Relaxed structures from a DFT study of P substituting for Ru at the Σ5 (210)[001] symmetric tilt grain boundary in CsCl-type RuAl

They can include metastable forms and reference structures, such as a clean host or a free molecule. Learned potentials proposed many of the starting structures, and made any amorphous part.

A slab (Al102PRu101), relaxed in r2SCAN with the first 36 atoms held:
204
Lattice="8.9491 0 0 0 13.3405 0 0 0 34.93" pbc="T T F"
Al 1.495 3.651 14.6
Al 4.478 3.651 14.6
Al 7.461 3.651 14.6
Ru 0.003 8.196 14.879
Ru 2.986 8.196 14.879
Ru 5.969 8.196 14.879
Ru 0.003 1.522 14.97
Ru 2.986 1.522 14.97
Ru 5.969 1.522 14.97
Al 1.495 12.817 15.51
Al 4.478 12.817 15.51
Al 7.461 12.817 15.51
Ru 1.495 6.225 15.707
Ru 4.478 6.225 15.707
Ru 7.461 6.225 15.707
Ru 0.003 10.901 16.637
Ru 2.986 10.901 16.637
Ru 5.969 10.901 16.637
Al 1.495 8.833 16.731
Al 4.478 8.833 16.731
Al 7.461 8.833 16.731
Al 1.495 2.046 16.805
Al 4.478 2.046 16.805
Al 7.461 2.046 16.805
Ru 0.003 4.036 16.999
Ru 2.986 4.036 16.999
Ru 5.969 4.036 16.999
Al 1.495 5.83 18.106
Al 4.478 5.83 18.106
Al 7.461 5.83 18.106
Al 1.495 12.474 18.094
Al 4.478 12.474 18.094
Al 7.461 12.474 18.094
Ru 0.003 7.904 18.471
Ru 2.986 7.904 18.471
Ru 5.969 7.904 18.471
Al 1.495 0.7 6.539
Al 4.478 0.7 6.539
Al 7.461 0.7 6.539
Al 1.495 7.336 6.5
Al 4.478 7.336 6.5
Al 7.461 7.336 6.5
Ru 0.003 5.449 7.019
Ru 2.986 5.449 7.019
Ru 5.969 5.449 7.019
Ru 0.003 12.149 7.021
Ru 2.986 12.149 7.021
Ru 5.969 12.149 7.021
Al 1.495 3.527 7.737
Al 4.478 3.527 7.737
Al 7.461 3.527 7.737
Al 1.495 10.204 7.706
Al 4.478 10.204 7.706
Al 7.461 10.204 7.706
Ru 0.003 1.567 8.327
Ru 2.986 1.567 8.327
Ru 5.969 1.567 8.327
Ru 0.003 8.225 8.272
Ru 2.986 8.225 8.272
Ru 5.969 8.225 8.272
Al 1.495 6.178 9.001
Al 4.478 6.178 9.001
Al 7.461 6.178 9.001
Al 1.495 12.86 9.025
Al 4.478 12.86 9.025
Al 7.461 12.86 9.025
Ru 0.003 4.186 9.703
Ru 2.986 4.186 9.703
Ru 5.969 4.186 9.704
Ru 0.003 10.868 9.674
Ru 2.986 10.868 9.674
Ru 5.969 10.868 9.674
Al 1.495 8.878 10.322
Al 4.478 8.878 10.322
Al 7.461 8.878 10.322
Al 1.495 2.233 10.42
Al 4.478 2.233 10.42
Al 7.461 2.233 10.42
Ru 0.004 0.225 11
Ru 2.986 0.225 11
Ru 5.97 0.225 11
Ru 0.004 6.863 10.974
Ru 2.987 6.863 10.974
Ru 5.97 6.863 10.974
Al 1.495 4.878 11.649
Al 4.478 4.878 11.65
Al 7.461 4.878 11.65
Al 1.495 11.549 11.64
Al 4.478 11.549 11.64
Al 7.461 11.549 11.64
Ru 0.004 9.561 12.335
Ru 2.986 9.561 12.335
Ru 5.97 9.561 12.335
Ru 0.004 2.964 12.468
Ru 2.987 2.964 12.468
Ru 5.97 2.963 12.469
Al 1.495 7.555 12.891
Al 4.478 7.555 12.891
Al 7.461 7.555 12.891
Al 1.495 0.893 12.957
Al 4.478 0.893 12.957
Al 7.461 0.893 12.957
Ru 0.003 12.207 13.644
Ru 2.986 12.207 13.644
Ru 5.969 12.207 13.644
Ru 0.004 5.592 13.729
Ru 2.986 5.592 13.729
Ru 5.97 5.592 13.73
Al 1.495 10.282 14.361
Al 4.478 10.282 14.361
Al 7.461 10.282 14.361
Ru 0.004 1.19 18.537
Ru 2.986 1.19 18.537
Ru 5.969 1.189 18.535
Al 1.495 3.235 19.203
Al 4.479 3.236 19.203
Al 7.46 3.236 19.203
Al 1.495 9.871 19.236
Al 4.48 9.867 19.246
Al 7.459 9.867 19.246
Ru 0.003 5.184 19.943
Ru 2.988 5.184 19.943
Ru 0.003 11.818 19.916
Ru 2.987 11.817 19.916
Ru 5.97 11.819 19.917
Ru 5.97 5.189 19.95
Al 1.495 0.509 20.578
Al 4.478 0.508 20.577
Al 7.461 0.508 20.577
Al 1.495 7.207 20.555
Al 4.481 7.206 20.564
Al 7.458 7.207 20.564
Ru 0.002 2.508 21.201
Ru 2.988 2.508 21.201
Ru 5.97 2.507 21.203
Ru 0.008 9.174 21.21
Ru 2.981 9.173 21.21
Ru 5.969 9.168 21.218
Al 1.495 4.483 21.921
Al 4.477 4.486 21.929
Al 7.463 4.486 21.928
Al 4.482 11.15 21.937
Al 7.457 11.149 21.937
Al 1.495 11.153 21.933
Ru 0.005 6.51 22.561
Ru 2.985 6.51 22.56
Ru 5.97 6.516 22.602
Ru 0 13.155 22.565
Ru 2.99 13.156 22.566
Ru 5.97 13.155 22.569
Al 1.495 1.825 23.2
Al 4.474 1.832 23.202
Al 7.465 1.831 23.202
Al 1.495 8.501 23.215
Al 4.452 8.506 23.194
Al 7.487 8.507 23.194
Ru 0.015 3.822 23.912
Ru 2.975 3.822 23.912
Ru 5.97 3.831 23.914
Ru 5.969 10.444 23.935
Ru 0.001 10.474 23.92
Ru 2.989 10.474 23.919
Al 1.495 5.814 24.494
Al 4.436 5.814 24.534
Al 7.504 5.814 24.534
Al 1.495 12.471 24.561
Al 4.488 12.476 24.574
Al 7.451 12.476 24.573
Ru 0.013 1.116 25.193
Ru 2.978 1.116 25.193
Ru 5.969 1.147 25.188
Ru 0.001 7.79 25.305
Ru 2.989 7.79 25.305
Ru 5.97 7.801 25.288
Al 1.495 3.1 25.889
Al 4.41 3.091 25.851
Al 7.53 3.09 25.852
Al 4.454 9.842 25.907
Al 7.485 9.841 25.906
Al 1.495 9.863 25.868
Ru 5.97 5.042 26.461
Ru 0.069 5.265 26.638
Ru 2.921 5.266 26.637
Ru 0.017 11.865 26.656
Ru 2.974 11.865 26.656
Ru 5.97 11.858 26.651
P 1.495 7.227 27.058
Al 1.495 0.538 27.207
Al 4.492 0.51 27.173
Al 7.449 0.511 27.174
Ru 4.672 7.084 27.287
Ru 7.268 7.085 27.288
Ru 5.969 2.514 27.823
Ru -0.001 8.98 27.83
Ru 2.991 8.98 27.829
Ru 3.028 2.472 27.875
Ru 8.913 2.472 27.876
Ru 5.969 9.17 27.877
Al 4.48 4.43 28.374
Al 7.46 4.429 28.375
Al 1.495 10.913 28.408
Al 4.427 10.999 28.42
Al 7.512 10.998 28.419
Al 1.495 4.253 28.456
